Relaxed structures from a DFT study of interstitial H near the interface of amorphous HfO2 on amorphous InGa3Zn2O8

They can include metastable forms and reference structures, such as a clean host or a free molecule. Learned potentials proposed many of the starting structures, and made any amorphous part.

A periodic cell (Ga60HHf80In20O320Zn40, net moment 1 μB), relaxed in HSE06:
521
Lattice="11 11 0 -11 11 0 0 0 25.96" pbc="T T T"
O -4.752 8.402 0.005
O 6.269 8.39 0.009
Ga 0.843 4.854 0.165
Ga 0.849 15.854 0.172
O 0.624 1.356 0.395
O 0.607 12.316 0.367
Ga -9.212 9.353 0.569
Ga 1.788 9.356 0.559
O 4.495 5.747 0.733
O -6.702 10.998 0.658
O 4.29 10.976 0.657
O 4.477 16.755 0.744
O 0.462 8.101 0.848
O 0.535 19.03 0.797
O -0.742 5.849 0.935
O -7.569 8.467 0.93
O 3.421 8.453 0.906
O -0.753 16.84 0.94
Zn -6.25 12.9 0.988
Zn 4.755 12.884 0.983
In -1.271 2.464 1.108
In -1.266 13.421 1.093
O -3.308 9.961 1.294
O 7.684 9.982 1.296
O 1.799 5.515 1.656
O -3.851 5.852 1.695
Zn -3.73 11.843 1.693
Zn 7.278 11.872 1.699
O 1.803 16.491 1.676
O -3.828 16.847 1.706
Zn -3.943 7.97 1.767
Zn 7.065 7.962 1.776
In -1.234 9.795 1.821
In 9.743 9.836 1.83
O -10.04 10.363 1.928
O 1.035 10.368 1.952
Ga -6.526 9.771 2.085
Ga 4.486 9.768 2.092
Ga -9.623 12.296 2.139
Ga 1.384 12.266 2.12
O -4.792 13.618 2.148
O 6.211 13.613 2.135
Zn -5.314 15.58 2.083
Zn 5.67 15.573 2.071
O -7.875 13.044 2.17
O 3.129 12.997 2.162
Ga 0.478 6.771 2.258
O -2.009 7.779 2.348
Ga 0.493 17.766 2.256
O -1.988 18.793 2.335
O 0.561 3.037 2.399
In 3.444 6.764 2.441
O 0.556 13.984 2.371
Ga -2.155 5.641 2.547
O -1.671 11.839 2.478
O 9.312 11.887 2.473
Ga -2.11 16.611 2.522
In 3.441 17.74 2.512
O -2.112 3.754 2.566
O -2.09 14.721 2.556
Zn 2.584 3.855 2.692
Zn 2.58 14.812 2.667
O -5.794 8.068 2.869
O 5.204 8.071 2.852
O -5.253 11.05 2.993
O 5.753 11.049 2.983
O 1.7 7.835 3.141
O 1.683 18.87 3.131
O 4.203 4.913 3.369
O -7.733 10.219 3.392
O 4.186 15.835 3.354
O 3.326 10.15 3.475
O -0.41 16.77 3.54
O -0.456 5.816 3.559
Zn -3.45 13.878 3.617
Zn 7.517 13.926 3.628
Ga 1.493 9.639 3.736
Ga -9.54 9.674 3.707
Zn -6.985 12.024 3.684
Zn 4.029 11.999 3.688
Ga 0.12 4.084 3.885
Ga 0.108 15.025 3.858
O -0.692 9.62 3.964
O -0.771 20.666 3.975
O 1.161 11.74 4.096
O -9.865 11.759 4.067
O -2.91 6.103 4.292
O -2.82 17.053 4.286
In -1.936 7.952 4.504
Ga -4.26 10.701 4.472
Ga 6.728 10.655 4.464
In -0.92 11.764 4.505
In 10.055 11.808 4.501
In -1.982 18.969 4.484
O 1.86 4.308 4.551
O 1.84 15.107 4.566
Ga -5.468 7.928 4.693
Ga 5.418 7.875 4.705
O -3.858 8.95 4.677
O 7.068 8.888 4.675
O 3.313 17.723 4.846
O 3.471 6.912 4.883
O -0.77 2.967 5.039
O -2.97 11.981 4.96
O 8 11.974 4.951
O -0.798 13.936 5.032
O -4.407 14.571 5.09
O 6.538 14.655 5.06
Ga 3.428 5.067 5.153
Ga 3.383 15.923 5.151
O -7.349 12.947 5.277
O 3.703 12.953 5.265
Ga -3.79 16.198 5.544
Ga -3.86 5.267 5.597
O 1.602 9.287 5.593
O 1.548 20.295 5.55
O 5.897 6.445 5.716
O -5.097 6.594 5.859
O -6.614 8.799 5.935
O 5.866 11.225 5.983
O -5.139 11.323 5.976
In -9.119 12.212 6.021
In 1.915 12.274 6
Ga 2.682 18.961 5.996
Ga 2.762 8.028 6.139
Zn -5.955 13.905 6.144
Zn 5.094 13.882 6.159
O 4.569 8.697 6.342
O -1.282 18.892 6.436
O -1.275 7.884 6.471
O -0.196 0.322 6.555
O -0.266 11.285 6.574
Zn 0.019 9.297 6.712
Zn -0.009 20.316 6.688
Ga -0.558 3.398 6.803
O 4.046 4.533 6.826
Ga -3.549 12.144 6.774
Ga 7.443 12.067 6.777
Ga -0.564 14.388 6.788
O 4.061 15.475 6.818
Ga -6.301 10.318 6.934
Ga 4.737 10.378 7.122
O -2.964 5.09 7.21
O 1.049 2.623 7.311
O -0.399 5.136 7.293
O 1.016 13.593 7.328
O -0.46 16.13 7.276
O -3.053 16.189 7.26
Zn 5.675 7.258 7.407
O -7.945 10.997 7.397
O 3.028 11.024 7.377
Zn -5.344 7.563 7.502
O -1.891 2.31 7.587
Ga -1.827 6.545 7.628
O -1.941 13.33 7.569
O 6.338 13.31 7.568
O -4.694 13.355 7.578
Ga -1.88 17.612 7.606
O 2.073 7.416 7.723
O 2.062 18.439 7.665
O 8.323 10.742 7.785
O -2.791 10.817 7.901
O -5.229 9.496 8.139
O 7.415 7.645 8.229
Ga -1.121 11.649 8.202
Ga 9.922 11.644 8.198
Zn 0.93 16.912 8.23
Zn 0.966 5.884 8.309
O -3.446 7.454 8.341
O 5.794 10.398 8.609
In -3.29 3.595 8.672
O 0.45 9.777 8.67
In -3.299 14.639 8.688
Ga 4.25 15.683 8.723
O 0.428 20.8 8.659
Ga 4.188 4.719 8.754
Ga -3.459 9.276 8.816
O -6.436 6.656 8.88
O 4.566 6.69 8.885
Ga 7.458 9.409 8.857
Ga -8.772 10.324 8.901
Ga 2.217 10.36 8.896
Zn 1.748 2.658 9.02
Zn 1.8 13.666 9.013
O -0.718 6.849 9.233
Zn 5.472 12.569 9.191
Zn -5.579 12.805 9.203
O -7.25 13.918 9.167
O 3.786 13.896 9.156
O -0.798 17.889 9.19
Ga 2.858 18.366 9.408
Ga 2.882 7.413 9.456
O -5.005 15.643 9.529
O 6.038 15.622 9.54
O 2.424 5.461 9.616
O 3.48 9.202 9.569
O 2.365 16.464 9.559
O -7.573 9.149 9.654
Ga -0.216 8.649 10.012
O -9.052 11.774 9.956
O 1.961 11.79 9.975
O -1.086 12.001 10.022
O 9.912 11.983 10.03
Ga -0.264 19.679 10
O -1.983 9.264 10.103
O 8.963 9.312 10.123
O -3.844 13.095 10.127
O 7.191 13.058 10.097
In -4.613 6.615 10.158
In 6.332 6.639 10.19
O -2.11 4.154 10.447
O -2.123 15.17 10.433
O 6.439 8.831 10.479
O -4.509 8.872 10.468
O -6.207 11.592 10.511
O 1.399 7.82 10.626
O 1.328 18.797 10.587
Ga -1.41 5.856 10.695
Ga -6.132 9.772 10.699
Ga 4.886 9.903 10.667
Ga -1.423 16.87 10.67
O 1.156 3.137 10.772
O 4.83 11.722 10.771
O 1.156 14.16 10.761
Ga 8.319 11.94 11.014
Ga -2.677 11.962 10.999
Zn -10.519 11.428 11.121
Zn 0.489 11.419 11.121
O -2.817 6.84 11.207
In -7.69 12.952 11.181
In 3.317 13.021 11.211
O -2.841 17.85 11.16
Ga 1.884 4.789 11.425
Ga 1.862 15.839 11.363
Zn -3.677 14.513 11.621
Zn 7.278 14.482 11.572
O 3.563 3.966 11.723
O 0.011 5.301 11.705
Ga -2.982 8.795 11.67
Ga 7.966 8.806 11.673
O 3.541 15.048 11.695
O -0.008 16.32 11.686
O 0.107 20.592 11.844
O 5.107 6.645 11.871
O -5.846 6.69 11.851
O 0.118 9.582 11.855
In -0.685 3.135 12.053
In -0.657 14.138 12.056
O -3.18 10.672 12.192
O 7.706 10.687 12.204
H -5.224 11.894 12.324
O -6.362 9.42 12.444
O 4.543 9.367 12.374
Ga 4.748 5.032 12.539
Ga 1.168 8.03 12.508
O -2.578 13.108 12.495
O 8.397 13.098 12.503
Ga 4.754 16.078 12.511
Ga 1.145 19.026 12.478
O 0.037 1.279 12.814
O 2.139 6.299 12.834
O 0.032 12.271 12.811
O 2.124 17.318 12.808
O -8.117 11.937 12.913
O 2.865 11.963 12.933
O -4.748 15.109 13.008
O 6.233 15.11 12.973
Zn -5.232 8.032 13.211
Zn 5.707 8.047 13.181
O 1.302 3.695 13.358
O -0.367 7.391 13.416
O 7.614 8.238 13.355
O -3.339 8.259 13.37
O 1.269 14.694 13.367
O -0.387 18.404 13.406
Zn -0.627 10.415 13.451
Zn -0.586 21.408 13.465
Zn 3.486 10.222 13.62
Zn -7.517 10.199 13.655
O -1.27 4.193 13.82
O -1.292 15.215 13.803
Hf 0.28 5.506 13.881
Hf 0.271 16.516 13.867
O 2.138 19.618 14.029
Hf 1.611 1.914 14.111
O 2.142 8.609 14.059
Hf -3.581 11.811 14.084
Hf 7.438 11.796 14.092
Hf 1.592 12.914 14.117
O 4.31 5.234 14.38
O 4.32 16.26 14.357
Zn -2.04 7.463 14.543
Zn -2.063 18.465 14.523
Hf 3.2 6.918 14.719
O -2.07 10.688 14.729
O 8.954 10.681 14.723
O 5.757 13.023 14.717
Hf 3.196 17.933 14.705
O -5.242 13.032 14.768
O -6.056 7.937 14.966
O 4.942 7.933 14.966
Hf 5.736 15.014 15.044
O -10.441 10.786 15.052
O 0.533 10.77 15.053
Hf -5.261 15.016 15.075
O -4.858 10.615 15.281
O 6.143 10.613 15.271
O -2.505 13.139 15.329
O 8.5 13.126 15.336
O 1.678 5.676 15.38
O 1.678 16.692 15.36
O -7.696 10.583 15.537
O 3.308 10.591 15.517
O -7.935 13.437 15.505
O 3.061 13.453 15.502
O -3.67 5.045 15.597
O -0.911 5.942 15.619
O -3.671 16.061 15.611
O -0.909 16.947 15.609
O 0.444 2.177 15.76
Hf -1.86 4.086 15.811
O 0.443 13.155 15.783
Hf -1.865 15.094 15.803
Hf 1.589 9.451 16.149
Hf -1.048 11.838 16.106
Hf 9.97 11.846 16.104
Hf -6.375 11.97 16.136
Hf 4.617 11.986 16.11
O -3.025 18.903 16.148
O -3.028 7.892 16.16
Hf -9.417 9.454 16.169
Hf -4.82 8.853 16.438
Hf 6.178 8.851 16.431
O 2.726 7.678 16.604
O 2.73 18.69 16.594
O 0.009 8.104 16.717
O 0.011 19.101 16.711
O 5.415 14.941 17.035
O -0.039 15.107 17.043
O -0.036 4.104 17.056
Hf 0.684 6.193 17.087
O -5.581 14.958 17.062
Hf 0.681 17.189 17.072
Hf 1.846 2.984 17.153
Hf 1.841 13.98 17.155
O -0.901 10.377 17.506
O 10.125 10.376 17.492
O -5.504 7.178 17.56
O 5.499 7.172 17.554
O -5.037 12.203 17.632
O 5.948 12.194 17.617
O -2.548 4.264 17.724
O -2.547 15.269 17.719
Hf -1.856 19.489 17.74
Hf -4.148 5.602 17.815
Hf -1.859 8.485 17.752
Hf -4.147 16.605 17.825
O -1.458 1.822 17.881
O -6.058 9.708 17.914
O -3.513 9.674 17.919
O 4.953 9.69 17.927
O 7.497 9.686 17.905
O -8.843 10.09 17.903
O 2.162 10.098 17.885
O -1.465 12.83 17.882
O -7.488 12.869 17.893
O 3.501 12.866 17.887
O 2.178 4.823 18.015
O 2.174 15.827 18.005
Hf -7.305 8.072 18.44
Hf 3.694 8.064 18.442
O 1.07 1.777 18.558
O 1.057 12.781 18.57
O -2.756 6.83 18.687
O -2.751 17.843 18.681
Hf -5.716 13.828 18.821
Hf 5.276 13.823 18.806
Hf -0.932 3.635 18.906
O -0.241 5.75 18.917
Hf -0.935 14.643 18.898
O -0.241 16.76 18.905
O 1.665 7.503 18.993
O 1.669 18.513 18.988
Hf -4.588 10.928 19.226
Hf 6.403 10.922 19.217
Hf -0.924 11.42 19.253
Hf 10.071 11.403 19.252
Hf -8.321 11.498 19.32
Hf 2.67 11.493 19.316
O 6.098 15.733 19.436
O -4.9 15.741 19.451
O -0.859 19.437 19.545
O -0.864 8.416 19.554
O 3.84 6.43 19.669
O 3.838 17.429 19.662
O -4.082 13.085 19.815
O 6.91 13.08 19.802
Hf 1.78 5.613 19.925
Hf 1.78 16.623 19.916
O -6.369 11.928 19.993
O 4.622 11.925 19.986
O -7.729 9.408 20.095
O 3.264 9.404 20.089
O -2.634 10.799 20.116
O 8.358 10.797 20.114
O -10.219 10.783 20.173
O 0.779 10.769 20.163
O 0.737 3.887 20.328
O -2.128 4.508 20.283
O 0.733 14.901 20.322
O -2.132 15.52 20.268
O -1.112 2.061 20.445
O -6.81 14.436 20.442
O 4.192 14.435 20.436
Hf -1.538 17.501 20.442
Hf -1.543 6.494 20.451
Hf 0.964 8.76 20.514
O -1.122 13.077 20.454
Hf 0.971 19.769 20.509
O -4.86 9.746 20.931
O 6.138 9.747 20.934
O -8.629 12.591 21.134
O 2.358 12.598 21.133
Hf 4.731 5.32 21.191
Hf 4.723 16.32 21.187
O 0.406 6.781 21.274
O -2.943 7.684 21.328
Hf -3.408 14.278 21.282
Hf 7.569 14.278 21.274
O 0.409 17.794 21.263
O -2.94 18.688 21.323
Hf 0.567 2.27 21.526
Hf 0.561 13.295 21.531
O 2.65 16.598 21.744
O 2.656 5.596 21.75
Hf -2.898 9.627 21.803
Hf 8.101 9.629 21.805
Hf -6.629 9.05 21.876
Hf 4.369 9.048 21.866
O -0.73 9.47 21.934
O -0.737 20.485 21.927
O -4.384 4.918 21.99
O -5.723 7.182 22.008
O 5.285 7.184 22.009
Hf -6.79 13.005 22.008
Hf 4.199 13.004 22.001
O -4.375 15.913 21.997
O 2.278 8.437 22.145
O 2.277 19.441 22.146
O -1.886 5.725 22.498
O -6.765 10.964 22.535
O 4.225 10.963 22.527
O -4.782 13.156 22.51
O 6.208 13.155 22.507
O -1.874 16.719 22.476
O -2.32 2.804 22.905
O -2.313 13.816 22.924
O -6.774 14.967 22.905
O 4.217 14.967 22.902
Hf -3.772 17.684 22.945
Hf -3.787 6.692 22.953
O 0.472 3.453 23.123
Hf 1.623 6.77 23.075
O 0.465 14.47 23.13
Hf 1.62 17.771 23.072
O 0.428 0.927 23.238
O 0.424 11.934 23.231
O -3.857 8.732 23.459
O 7.171 8.718 23.475
O -2.334 10.746 23.487
O 8.665 10.746 23.496
Hf -0.342 10.151 23.74
Hf -0.348 21.149 23.74
Hf -1.337 4.343 23.829
Hf -1.349 15.369 23.857
O 0.334 8.209 23.977
O -6.751 8.92 24.023
O 4.265 8.924 24.014
O -7.841 12.708 24.027
O 3.155 12.707 24.026
O 0.312 19.205 23.956
O 3.087 6.361 24.411
Hf -3.91 13.217 24.407
Hf 7.087 13.224 24.404
O 3.082 17.359 24.407
O 0.286 5.789 24.494
O -5.238 5.972 24.473
O 5.772 5.97 24.466
O 0.294 16.791 24.504
Hf -7.082 10.857 24.568
Hf 3.915 10.859 24.56
Hf 1.264 2.173 24.674
O -2.581 6.697 24.749
O -4.921 11.321 24.694
O 6.075 11.323 24.694
Hf 1.256 13.179 24.669
O -2.553 17.624 24.731
Hf 4.126 4.488 24.782
Hf 4.124 15.491 24.78
O -2.988 3.977 24.993
O -9.081 10.303 24.981
O 1.923 10.292 24.966
O -2.988 14.956 25.024
Hf -3.517 9.94 25.128
Hf 7.482 9.949 25.135
Hf -0.826 7.358 25.386
Hf -6.403 7.456 25.381
Hf 4.617 7.459 25.357
O -5.592 14.018 25.408
O 5.407 14.019 25.407
Hf -0.822 18.361 25.39
O -0.348 3.498 25.521
O 2.309 3.829 25.461
O -1.409 9.422 25.495
O -0.341 14.495 25.529
O 2.313 14.823 25.47
O -1.405 20.415 25.51
Zn -3.793 5.515 25.791
Zn -3.799 16.503 25.799
O -2.797 12.329 25.896
O 8.208 12.35 25.888
